Relaxed structures from a DFT study of interstitial Mo inside the layer in free-standing monolayer MoSSe (Janus 2H)

They can include metastable forms and reference structures, such as a clean host or a free molecule. Learned potentials proposed many of the starting structures, and made any amorphous part.

A slab (Mo37S36Se36), relaxed in rev-vdW-DF2:
109
Lattice="19.416 0 0 -9.708 16.8147 0 0 0 19" pbc="T T F"
Se 0.001 2.196 7.66
Se -7.806 15.717 7.66
Se 7.808 15.718 7.66
Se 3.238 1.869 7.895
Se 6.48 1.874 7.864
Se 9.709 1.873 7.864
Se 12.937 1.874 7.864
Se 16.179 1.869 7.895
Se -1.645 4.733 7.874
Se 1.646 4.733 7.873
Se 4.863 4.675 7.864
Se 8.094 4.673 7.864
Se 11.323 4.673 7.864
Se 14.554 4.675 7.864
Se -3.241 7.49 7.857
Se 0.001 7.499 7.853
Se 3.242 7.49 7.857
Se 6.476 7.471 7.864
Se 9.709 7.47 7.864
Se 12.941 7.471 7.864
Se -4.842 10.263 7.857
Se -1.613 10.278 7.855
Se 1.615 10.278 7.855
Se 4.843 10.263 7.857
Se 8.092 10.267 7.864
Se 11.326 10.267 7.864
Se -6.432 13.024 7.873
Se 6.433 13.024 7.873
Se -3.213 13.066 7.853
Se 0.001 13.074 7.855
Se 3.214 13.066 7.853
Se 9.709 13.077 7.895
Se -4.786 15.874 7.873
Se -1.601 15.878 7.857
Se 1.602 15.878 7.857
Se 4.788 15.874 7.874
Mo 0.001 0.001 8.641
Mo 6.511 0.001 9.574
Mo 9.709 0 9.57
Mo 12.906 0.001 9.574
Mo 4.866 2.809 9.574
Mo 8.095 2.807 9.572
Mo 11.322 2.807 9.572
Mo 14.551 2.81 9.575
Mo -1.609 2.867 9.58
Mo 1.61 2.867 9.58
Mo -3.255 5.639 9.574
Mo 3.257 5.638 9.574
Mo 6.478 5.607 9.572
Mo 9.709 5.605 9.572
Mo 12.939 5.607 9.572
Mo 0.001 5.654 9.569
Mo -4.853 8.408 9.57
Mo -1.617 8.42 9.567
Mo 1.618 8.42 9.567
Mo 4.854 8.408 9.57
Mo 8.092 8.402 9.572
Mo 11.325 8.402 9.572
Mo -6.453 11.176 9.574
Mo -3.224 11.204 9.567
Mo 0.001 11.21 9.565
Mo 3.225 11.204 9.567
Mo 6.454 11.176 9.574
Mo 9.709 11.197 9.574
Mo -8.03 13.987 9.58
Mo -4.811 13.988 9.569
Mo -1.607 14.006 9.567
Mo 1.608 14.006 9.567
Mo 4.812 13.988 9.569
Mo 8.031 13.987 9.58
Mo -6.42 16.776 9.58
Mo 6.421 16.776 9.58
Mo 0.001 0 10.829
S 3.237 1.869 11.071
S 6.483 1.873 11.108
S 9.709 1.87 11.105
S 12.934 1.873 11.108
S 16.18 1.869 11.071
S -1.641 4.74 11.101
S 1.642 4.74 11.101
S 4.864 4.677 11.108
S 8.094 4.673 11.107
S 11.323 4.673 11.107
S 14.554 4.678 11.108
S -3.238 7.495 11.109
S 0.001 7.504 11.111
S 3.239 7.495 11.109
S 6.474 7.473 11.105
S 9.709 7.47 11.107
S 12.943 7.473 11.105
S -4.836 10.263 11.108
S -1.612 10.279 11.105
S 1.613 10.279 11.105
S 4.838 10.263 11.108
S 8.09 10.265 11.108
S 11.328 10.265 11.108
S -6.423 13.024 11.101
S 6.425 13.024 11.101
S -3.209 13.063 11.11
S 0.001 13.072 11.105
S 3.211 13.063 11.111
S 9.709 13.077 11.071
S -4.782 15.866 11.101
S -1.598 15.872 11.109
S 1.599 15.873 11.109
S 4.784 15.867 11.101
S 0.001 2.25 11.34
S -7.759 15.689 11.34
S 7.761 15.69 11.34

A slab (Mo37S36Se36, charge -1, net moment 1 μB), relaxed in r2SCAN+rVV10:
109
Lattice="19.4219 0 0 -9.7109 16.8198 0 0 0 19" pbc="T T F"
Se -7.879 15.762 7.527
Se 3.237 7.496 7.727
Se 6.502 7.459 7.75
Se 1.589 10.296 7.741
Se 4.838 10.269 7.727
Se 3.22 1.917 7.798
Se 6.499 1.873 7.795
Se 9.764 1.871 7.841
Se 1.622 4.721 7.812
Se 4.882 4.668 7.763
Se 8.139 4.656 7.796
Se 9.748 7.443 7.796
Se 12.973 7.429 7.841
Se -3.251 7.467 7.835
Se -0.021 7.505 7.776
Se -4.864 10.267 7.8
Se -1.645 10.291 7.776
Se 8.109 10.258 7.763
Se 11.339 10.255 7.795
Se -6.474 13.051 7.784
Se -3.249 13.089 7.779
Se -0.024 13.099 7.776
Se 3.201 13.085 7.776
Se 6.433 13.055 7.812
Se 9.661 13.073 7.798
Se -4.828 15.901 7.784
Se -1.613 15.898 7.8
Se 1.619 15.902 7.835
Se 13.041 1.867 7.932
Se -0.007 2.025 7.879
Se 11.387 4.639 7.863
Se 14.615 4.593 7.932
Se -1.626 4.698 7.887
Se 7.954 15.813 7.879
Se 4.829 15.879 7.887
Se 16.315 1.794 8.099
Mo -9.563 16.735 9.128
Mo 3.226 0.009 9.43
Mo 3.277 5.665 9.442
Mo 1.621 8.442 9.436
Mo 4.859 8.408 9.419
Mo 6.444 11.15 9.442
Mo 3.21 11.195 9.436
Mo 11.316 14.021 9.43
Mo 6.483 0.007 9.489
Mo 4.875 2.812 9.472
Mo 8.112 2.802 9.5
Mo 6.497 5.604 9.456
Mo 9.734 5.593 9.508
Mo 0.011 5.705 9.518
Mo -4.856 8.426 9.517
Mo -1.62 8.449 9.487
Mo 8.106 8.392 9.456
Mo 11.34 8.394 9.5
Mo -3.249 11.228 9.478
Mo -0.018 11.224 9.455
Mo 9.713 11.193 9.472
Mo 12.947 11.202 9.489
Mo -4.863 14.021 9.465
Mo -1.637 14.02 9.479
Mo 1.584 13.998 9.487
Mo 4.776 13.958 9.518
Mo -0.014 16.812 9.517
Mo 11.359 2.787 9.569
Mo 1.662 2.91 9.557
Mo 12.977 5.589 9.569
Mo -3.224 5.655 9.58
Mo 8.022 13.926 9.557
Mo 3.202 16.784 9.58
Mo 14.629 2.767 9.671
Mo -1.499 3.023 9.751
Mo 6.344 16.607 9.751
S -8.214 15.956 10.91
Mo 18.552 0.502 11.032
S 3.266 1.864 10.99
S 6.477 1.877 11.009
S 9.7 1.857 11.049
S 4.875 4.694 10.976
S 8.093 4.677 11.01
S 1.708 4.831 11.004
S 3.256 7.52 10.956
S 6.472 7.477 10.961
S 9.707 7.473 11.01
S 12.953 7.491 11.049
S 0.029 7.573 11.01
S 4.826 10.241 10.956
S -4.857 10.306 11.021
S -1.623 10.314 11
S 1.606 10.286 10.968
S 8.083 10.252 10.976
S 11.325 10.272 11.009
S 6.382 12.926 11.004
S 3.167 13.008 11.01
S -6.499 13.101 10.977
S -3.257 13.094 11.002
S -0.033 13.068 11
S 9.73 13.059 10.99
S -4.884 15.897 10.977
S -1.643 15.874 11.022
S 12.949 1.836 11.125
S 11.331 4.671 11.07
S 14.596 4.688 11.125
S -3.23 7.555 11.051
S 1.553 15.839 11.052
S 16.342 1.778 11.205
S -1.59 4.915 11.155
S 4.66 15.739 11.155
S 0.159 2.526 11.472
S 7.603 15.419 11.473

A slab (Mo37S36Se36, charge -1, net moment 1 μB), relaxed in rev-vdW-DF2:
109
Lattice="19.416 0 0 -9.708 16.8147 0 0 0 19" pbc="T T F"
Se -7.875 15.756 7.508
Se 4.879 4.666 7.748
Se 3.234 7.493 7.711
Se 6.5 7.457 7.735
Se 1.589 10.292 7.726
Se 4.836 10.267 7.711
Se 8.106 10.257 7.748
Se 3.215 1.915 7.784
Se 6.496 1.871 7.782
Se 9.761 1.87 7.827
Se 11.384 4.637 7.85
Se 1.619 4.716 7.798
Se 8.136 4.654 7.783
Se 9.745 7.442 7.783
Se 12.969 7.427 7.827
Se -3.249 7.462 7.823
Se -0.021 7.5 7.762
Se -4.862 10.264 7.786
Se -1.645 10.287 7.763
Se 11.335 10.254 7.782
Se -6.473 13.047 7.77
Se -3.247 13.085 7.765
Se -0.023 13.095 7.763
Se 3.202 13.083 7.762
Se 6.433 13.054 7.799
Se 9.657 13.073 7.784
Se -4.827 15.897 7.77
Se -1.612 15.894 7.787
Se 1.621 15.898 7.823
Se 13.038 1.867 7.919
Se -0.01 2.021 7.857
Se 14.611 4.59 7.919
Se -1.626 4.692 7.872
Se 7.953 15.813 7.857
Se 4.832 15.877 7.872
Se 16.313 1.791 8.091
Mo -9.554 16.726 9.127
Mo 3.221 0.007 9.432
Mo 3.276 5.662 9.443
Mo 1.621 8.439 9.438
Mo 4.857 8.406 9.42
Mo 6.442 11.147 9.443
Mo 3.21 11.192 9.438
Mo 11.312 14.022 9.432
Mo 6.481 0.006 9.492
Mo 4.871 2.811 9.475
Mo 8.108 2.801 9.502
Mo 6.493 5.603 9.458
Mo 9.73 5.592 9.511
Mo 0.01 5.701 9.522
Mo -4.854 8.424 9.52
Mo -1.618 8.446 9.489
Mo 8.103 8.39 9.458
Mo 11.336 8.392 9.502
Mo -3.248 11.224 9.481
Mo -0.018 11.22 9.457
Mo 9.709 11.191 9.475
Mo 12.943 11.199 9.492
Mo -4.861 14.016 9.466
Mo -1.636 14.015 9.481
Mo 1.585 13.993 9.489
Mo 4.775 13.956 9.522
Mo -0.014 16.806 9.52
Mo 11.355 2.786 9.572
Mo 1.654 2.904 9.559
Mo 12.973 5.588 9.572
Mo -3.222 5.651 9.584
Mo 8.02 13.93 9.559
Mo 3.203 16.779 9.584
Mo 14.624 2.767 9.676
Mo -1.496 3.023 9.755
Mo 6.342 16.599 9.755
S -8.215 15.953 10.929
Mo 18.546 0.503 11.044
S 3.263 1.861 11.003
S 6.473 1.876 11.022
S 4.871 4.692 10.988
S 8.088 4.676 11.023
S 1.706 4.827 11.016
S 3.254 7.517 10.969
S 6.468 7.476 10.974
S 9.703 7.472 11.023
S 0.03 7.57 11.024
S 4.825 10.238 10.969
S -4.855 10.303 11.035
S -1.621 10.311 11.013
S 1.606 10.283 10.981
S 8.08 10.251 10.988
S 11.32 10.271 11.022
S 6.38 12.923 11.016
S 3.167 13.003 11.024
S -6.497 13.098 10.989
S -3.256 13.09 11.014
S -0.032 13.064 11.013
S 9.728 13.059 11.003
S -4.884 15.892 10.989
S -1.643 15.868 11.035
S 12.943 1.835 11.14
S 9.696 1.856 11.062
S 11.327 4.67 11.083
S 14.591 4.689 11.14
S 12.948 7.49 11.062
S -3.228 7.552 11.065
S 1.553 15.834 11.065
S 16.336 1.778 11.216
S -1.588 4.915 11.173
S 4.657 15.732 11.173
S 0.16 2.531 11.492
S 7.596 15.411 11.492

A slab (Mo37S36Se36, charge -2), relaxed in rev-vdW-DF2:
109
Lattice="19.416 0 0 -9.708 16.8147 0 0 0 19" pbc="T T F"
Se -7.842 15.738 7.483
Se 3.232 7.48 7.721
Se 6.491 7.462 7.74
Se -1.628 10.276 7.738
Se 1.603 10.284 7.72
Se 4.846 10.275 7.721
Se -6.447 13.029 7.733
Se -3.223 13.071 7.727
Se -0.005 13.087 7.738
Se -4.798 15.883 7.733
Se 3.189 1.909 7.8
Se 6.482 1.875 7.769
Se 9.749 1.874 7.808
Se 11.369 4.646 7.835
Se 1.602 4.684 7.824
Se 4.86 4.661 7.758
Se 8.119 4.661 7.776
Se 12.96 7.435 7.807
Se -3.246 7.46 7.805
Se -0.015 7.485 7.762
Se 9.731 7.453 7.775
Se -4.852 10.256 7.755
Se 8.101 10.275 7.758
Se 11.325 10.264 7.768
Se 3.218 13.085 7.762
Se 6.452 13.085 7.824
Se 9.649 13.099 7.8
Se -1.6 15.889 7.755
Se 1.625 15.896 7.805
Se 13.02 1.868 7.908
Se 14.6 4.605 7.908
Se -1.63 4.688 7.871
Se 4.832 15.882 7.871
Se -0.048 1.97 7.964
Se 7.978 15.871 7.965
Se 16.282 1.809 8.097
Mo -9.434 16.656 9.227
Mo 1.62 8.437 9.438
Mo 4.853 8.408 9.427
Mo -3.234 11.216 9.449
Mo -0.011 11.216 9.438
Mo 3.211 11.193 9.438
Mo -8.038 13.999 9.419
Mo -4.828 13.997 9.43
Mo -1.622 14.007 9.449
Mo -6.435 16.776 9.419
Mo 4.862 2.8 9.475
Mo 8.098 2.8 9.487
Mo 6.482 5.603 9.459
Mo 9.719 5.599 9.499
Mo -0.005 5.7 9.534
Mo 3.263 5.654 9.458
Mo -4.852 8.428 9.496
Mo -1.617 8.447 9.474
Mo 8.097 8.399 9.459
Mo 11.332 8.402 9.487
Mo -6.454 11.191 9.466
Mo 6.443 11.162 9.458
Mo 9.714 11.204 9.475
Mo 1.585 13.992 9.475
Mo 4.769 13.968 9.534
Mo -3.21 16.809 9.466
Mo -0.017 16.803 9.496
Mo 11.336 2.791 9.554
Mo 1.632 2.892 9.6
Mo 12.959 5.602 9.554
Mo -3.227 5.667 9.578
Mo 8.02 13.956 9.6
Mo 3.186 16.776 9.578
Mo 14.591 2.786 9.671
Mo -1.567 3.062 9.784
Mo 6.273 16.641 9.785
Mo 18.476 0.542 10.933
S 3.266 1.823 11
S 6.474 1.86 11.007
S 9.684 1.852 11.043
S 4.865 4.681 10.993
S 8.083 4.673 11.013
S 1.686 4.825 11.037
S 3.248 7.517 10.976
S 6.465 7.477 10.976
S 9.703 7.478 11.013
S 12.946 7.502 11.042
S 0.023 7.578 11.022
S 4.822 10.243 10.975
S -4.84 10.301 11.009
S -1.617 10.312 10.993
S 1.603 10.284 10.975
S 8.087 10.261 10.993
S 11.334 10.278 11.006
S 6.373 12.942 11.037
S 3.157 13.005 11.023
S -6.444 13.07 10.972
S -3.234 13.077 10.984
S -0.031 13.059 10.993
S 9.763 13.075 11
S -8.046 15.855 10.966
S -4.833 15.86 10.972
S -1.633 15.856 11.009
S 12.91 1.839 11.128
S 11.317 4.676 11.065
S 14.571 4.714 11.128
S -3.234 7.568 11.05
S 1.537 15.831 11.051
S 16.241 1.833 11.221
S -1.612 4.953 11.199
S 4.613 15.733 11.199
S 0.104 2.528 11.515
S 7.57 15.46 11.517
